Relaxed structures: P42/mnm RuO2(110) on P63/mmc PdTe(10-10)

6 cells of RuO2(110) on 5 of PdTe(10-10), with [1-11] along [1-21-3]; the film is strained by +2.4% and −1.4% in the plane and −0.5% along its normal. The learned potential PET-MAD placed the film on the substrate, for up to three pairs of terminations. DFT then relaxed up to 6 Å on each side of the interface, with the rest of the substrate held and the rest of the film rigid, and the same atoms of each slab alone.

The interface (96 O, 40 Pd, 48 Ru and 40 Te atoms), relaxed in r2SCAN+rVV10:
224
Lattice="4.1701 5.7084 0 -12.5102 11.4168 0 0 0 40.32" pbc="T T F"
Te 0.007 1.414 7.016
Te -4.163 7.123 7.016
Te 0.007 7.123 7.016
Te -8.333 12.831 7.016
Te -4.163 12.831 7.016
Pd -2.078 2.82 8.215
Pd -6.25 5.717 8.221
Pd -2.08 5.717 8.221
Pd 2.09 5.717 8.221
Pd -6.248 8.528 8.215
Pd -2.078 8.528 8.215
Pd -10.42 11.426 8.221
Pd -6.25 11.426 8.221
Pd -10.418 14.237 8.215
Pd -6.248 14.237 8.215
Te -4.165 4.269 9.235
Te 0.005 4.269 9.235
Te -8.335 9.978 9.235
Te -4.165 9.978 9.235
Te -8.335 15.686 9.235
Te -6.254 7.13 10.612
Te -2.084 7.13 10.612
Te 2.086 7.13 10.612
Te -10.424 12.839 10.612
Te -6.254 12.839 10.612
Pd -0.001 2.861 11.743
Pd -4.17 5.695 11.741
Pd 0 5.695 11.741
Pd -8.341 8.569 11.743
Pd -4.171 8.569 11.743
Pd -0.001 8.569 11.743
Pd -8.34 11.403 11.741
Pd -4.17 11.403 11.741
Pd -8.341 14.278 11.743
Pd -8.34 17.112 11.741
Te -2.085 4.281 12.938
Te 2.085 4.281 12.938
Te -10.425 9.99 12.938
Te -6.255 9.99 12.938
Te -2.085 9.99 12.938
Te 0 1.427 14.142
Te -4.17 7.136 14.142
Te 0 7.136 14.142
Te -8.34 12.844 14.142
Te -4.17 12.844 14.142
Pd -2.098 2.866 15.339
Pd -6.242 5.696 15.337
Pd 2.139 5.724 15.321
Pd -6.309 8.546 15.321
Pd -6.252 11.435 15.323
Pd -10.428 14.252 15.323
Pd -2.194 5.68 15.41
Pd -1.977 8.59 15.412
Pd -10.456 11.423 15.376
Pd -6.224 14.263 15.377
Te 0.045 4.324 16.409
Te -4.214 9.946 16.409
Te -8.357 10.04 16.511
Te -8.323 15.645 16.511
Te -4.17 4.279 16.835
Te -2.086 7.133 17.653
Te -6.431 6.963 17.76
Te 2.26 7.305 17.761
Te -6.364 12.725 17.884
Te -10.315 12.957 17.882
Pd 0.091 6.062 18.682
Pd -4.262 8.206 18.679
Pd -8.485 8.49 18.796
Pd -12.365 11.486 18.796
Pd 0.136 2.982 18.862
Pd -4.303 11.284 18.865
Pd -8.36 11.384 19.122
Pd -8.321 14.302 19.119
Pd -4.785 5.514 19.331
Pd 0.61 8.757 19.331
Te 2.045 4.737 19.784
Te -6.215 9.531 19.783
Te -1.54 4.562 20.139
Te -2.628 9.701 20.139
Te -10.424 9.987 20.064
O -4.802 5.717 21.52
O 2.087 5.692 21.507
O -6.255 8.578 21.507
O 0.634 8.55 21.521
O -7.732 11.46 21.494
O -8.946 14.223 21.494
O -1.092 2.3 22.704
O 1.075 3.362 22.675
Ru 2.806 4.229 22.741
Ru -4.169 4.28 22.728
Ru -0.718 4.261 22.717
O -0.33 6.238 22.721
Ru -5.522 7.115 22.7
Ru 1.353 7.152 22.7
O -3.838 8.029 22.721
O -8.637 9.09 22.736
Ru -10.424 9.988 22.72
Ru -6.974 10.038 22.743
Ru -3.45 10.006 22.716
O -5.243 10.905 22.675
O -10.061 11.963 22.708
O -3.076 11.967 22.703
Ru -8.339 12.842 22.662
O -6.617 13.72 22.709
O -8.041 16.594 22.736
Ru 0.681 1.419 22.832
O -2.495 5.196 22.806
O -1.673 9.072 22.807
Ru -4.849 12.848 22.832
Ru -2.084 7.133 22.868
O -4.871 5.717 23.937
O 2.078 5.697 23.926
O -6.246 8.571 23.926
O 0.703 8.551 23.937
O -7.645 11.44 23.938
O -9.033 14.244 23.938
O 0.695 1.425 24.696
O -0.674 4.283 24.67
O -2.084 7.133 24.724
O -10.424 9.988 24.678
O -3.494 9.984 24.67
O -4.863 12.842 24.696
O -1.697 1.952 25.862
Ru -0.005 2.86 25.877
O 1.699 3.747 25.866
O -3.088 4.809 25.865
Ru -4.867 5.71 25.864
Ru -1.384 5.693 25.883
Ru 2.087 5.702 25.852
O -6.641 6.607 25.862
O 0.314 6.598 25.867
O -4.481 7.67 25.868
Ru -6.255 8.566 25.852
Ru -2.783 8.574 25.883
Ru 0.699 8.557 25.865
O -8.031 9.46 25.862
O -1.08 9.459 25.864
O -5.867 10.52 25.866
Ru -11.114 11.404 25.878
Ru -7.641 11.417 25.866
Ru -4.162 11.408 25.877
O -9.418 12.308 25.868
O -7.26 13.376 25.869
Ru -9.037 14.268 25.866
Ru -5.564 14.28 25.878
O -8.648 16.224 25.863
O 0.696 1.425 27.088
O -0.694 4.279 27.088
O -2.084 7.134 27.088
O -10.424 9.988 27.088
O -3.474 9.988 27.088
O -4.864 12.842 27.088
O -4.866 5.706 27.803
O 2.084 5.706 27.803
O -6.256 8.56 27.803
O 0.694 8.56 27.803
O -7.646 11.415 27.803
O -9.036 14.269 27.803
Ru 0.694 1.424 29.033
O -1.073 2.319 29.017
O 1.07 3.385 29.02
Ru -4.171 4.278 29.007
Ru -0.696 4.279 29.033
Ru 2.779 4.278 29.007
O -2.463 5.173 29.017
O -0.32 6.239 29.02
Ru -5.561 7.133 29.007
Ru -2.086 7.133 29.033
Ru 1.389 7.132 29.007
O -3.853 8.027 29.017
O -8.66 9.093 29.02
O -1.71 9.093 29.02
Ru -10.427 9.987 29.033
Ru -6.951 9.987 29.007
Ru -3.476 9.987 29.033
O -5.243 10.882 29.017
O -10.05 11.947 29.02
O -3.1 11.947 29.02
Ru -8.341 12.841 29.007
Ru -4.867 12.841 29.033
O -6.633 13.736 29.017
O -8.023 16.59 29.017
O -4.865 5.707 30.204
O 2.085 5.707 30.204
O -6.255 8.561 30.204
O 0.695 8.561 30.204
O -7.645 11.415 30.204
O -9.035 14.269 30.204
O 0.69 1.422 30.966
O -0.7 4.276 30.966
O -2.09 7.13 30.966
O -10.43 9.985 30.966
O -3.48 9.984 30.966
O -4.87 12.839 30.966
Ru -4.869 5.702 32.075
Ru 2.081 5.702 32.075
Ru -6.259 8.556 32.075
Ru 0.691 8.556 32.075
Ru -7.649 11.41 32.075
Ru -9.039 14.264 32.075
O -1.729 1.945 32.217
Ru -0.006 2.851 32.245
O 1.722 3.752 32.208
O -3.119 4.799 32.217
Ru -1.396 5.706 32.245
O -6.618 6.606 32.208
O 0.332 6.606 32.208
O -4.509 7.653 32.217
Ru -2.786 8.56 32.245
O -8.008 9.46 32.208
O -1.058 9.46 32.208
O -5.899 10.508 32.217
Ru -11.126 11.414 32.245
Ru -4.176 11.414 32.245
O -9.398 12.314 32.208
O -7.289 13.362 32.217
Ru -5.566 14.268 32.245
O -8.679 16.216 32.217
O 0.695 1.428 33.317
O -0.695 4.282 33.317
O -2.085 7.136 33.317
O -10.425 9.99 33.317
O -3.475 9.99 33.317
O -4.865 12.844 33.317

The strained slab of P42/mnm RuO2(110) alone (96 O and 48 Ru atoms), relaxed in r2SCAN+rVV10:
144
Lattice="4.1701 5.7084 0 -12.5102 11.4168 0 0 0 25.6" pbc="T T F"
O -4.863 5.706 6.932
O 2.087 5.706 6.932
O -6.253 8.56 6.933
O 0.697 8.56 6.932
O -7.644 11.415 6.932
O -9.034 14.269 6.932
Ru -4.17 4.279 7.993
Ru 2.781 4.279 7.993
Ru -5.56 7.133 7.993
Ru 1.391 7.133 7.993
Ru -6.949 9.987 7.993
Ru -8.34 12.841 7.993
O -1.062 2.331 8.065
O 1.064 3.371 8.065
O -2.452 5.185 8.065
O -0.326 6.225 8.065
O -3.842 8.039 8.065
O -8.666 9.079 8.064
O -1.716 9.079 8.064
O -5.232 10.893 8.065
O -10.056 11.934 8.064
O -3.106 11.934 8.065
O -6.622 13.748 8.065
O -8.012 16.602 8.065
Ru 0.696 1.424 8.195
Ru -0.694 4.278 8.195
Ru -2.084 7.132 8.195
Ru -10.424 9.986 8.195
Ru -3.474 9.986 8.195
Ru -4.864 12.841 8.195
O -4.864 5.706 9.286
O 2.086 5.706 9.286
O -6.254 8.56 9.285
O 0.696 8.56 9.285
O -7.644 11.415 9.285
O -9.034 14.269 9.285
O 0.697 1.424 10.054
O -0.693 4.279 10.054
O -2.084 7.133 10.054
O -10.424 9.987 10.054
O -3.474 9.987 10.054
O -4.864 12.841 10.054
O -1.702 1.955 11.214
Ru 0.002 2.851 11.247
O 1.705 3.749 11.213
O -3.092 4.809 11.214
Ru -4.864 5.706 11.205
Ru -1.388 5.706 11.247
Ru 2.087 5.706 11.205
O -6.635 6.603 11.213
O 0.315 6.603 11.213
O -4.482 7.663 11.214
Ru -6.254 8.56 11.205
Ru -2.778 8.56 11.247
Ru 0.697 8.56 11.205
O -8.025 9.457 11.213
O -1.075 9.457 11.213
O -5.872 10.518 11.214
Ru -11.118 11.414 11.247
Ru -7.644 11.415 11.205
Ru -4.168 11.414 11.247
O -9.415 12.311 11.213
O -7.262 13.372 11.214
Ru -9.034 14.269 11.205
Ru -5.558 14.268 11.247
O -8.652 16.226 11.214
O 0.697 1.425 12.443
O -0.693 4.279 12.443
O -2.083 7.133 12.443
O -10.423 9.987 12.443
O -3.473 9.987 12.443
O -4.863 12.841 12.443
O -4.865 5.706 13.157
O 2.085 5.706 13.157
O -6.255 8.56 13.157
O 0.695 8.56 13.157
O -7.645 11.414 13.157
O -9.035 14.268 13.157
Ru 0.695 1.424 14.387
O -1.071 2.318 14.371
O 1.071 3.384 14.374
Ru -4.17 4.278 14.362
Ru -0.695 4.278 14.387
Ru 2.78 4.278 14.362
O -2.462 5.173 14.371
O -0.319 6.238 14.374
Ru -5.56 7.132 14.362
Ru -2.085 7.132 14.387
Ru 1.39 7.132 14.362
O -3.852 8.027 14.371
O -8.659 9.092 14.374
O -1.709 9.092 14.374
Ru -10.426 9.986 14.387
Ru -6.95 9.986 14.362
Ru -3.475 9.986 14.387
O -5.242 10.881 14.371
O -10.049 11.947 14.374
O -3.099 11.947 14.374
Ru -8.34 12.84 14.362
Ru -4.865 12.841 14.387
O -6.632 13.735 14.371
O -8.022 16.589 14.371
O -4.864 5.706 15.559
O 2.086 5.706 15.559
O -6.254 8.56 15.559
O 0.696 8.56 15.559
O -7.644 11.414 15.559
O -9.034 14.269 15.559
O 0.691 1.421 16.32
O -0.699 4.275 16.32
O -2.089 7.13 16.32
O -10.429 9.984 16.32
O -3.479 9.984 16.32
O -4.869 12.838 16.32
Ru -4.868 5.701 17.429
Ru 2.082 5.701 17.429
Ru -6.258 8.556 17.429
Ru 0.692 8.555 17.429
Ru -7.648 11.41 17.429
Ru -9.038 14.264 17.429
O -1.728 1.944 17.571
Ru -0.005 2.851 17.6
O 1.723 3.751 17.562
O -3.118 4.799 17.571
Ru -1.395 5.705 17.6
O -6.617 6.605 17.562
O 0.333 6.605 17.562
O -4.508 7.653 17.571
Ru -2.785 8.559 17.6
O -8.007 9.46 17.562
O -1.057 9.46 17.562
O -5.898 10.507 17.571
Ru -11.125 11.414 17.6
Ru -4.175 11.413 17.6
O -9.397 12.314 17.562
O -7.288 13.361 17.571
Ru -5.565 14.268 17.6
O -8.678 16.215 17.571
O 0.696 1.427 18.672
O -0.694 4.281 18.672
O -2.084 7.135 18.672
O -10.424 9.99 18.672
O -3.474 9.99 18.672
O -4.864 12.844 18.672
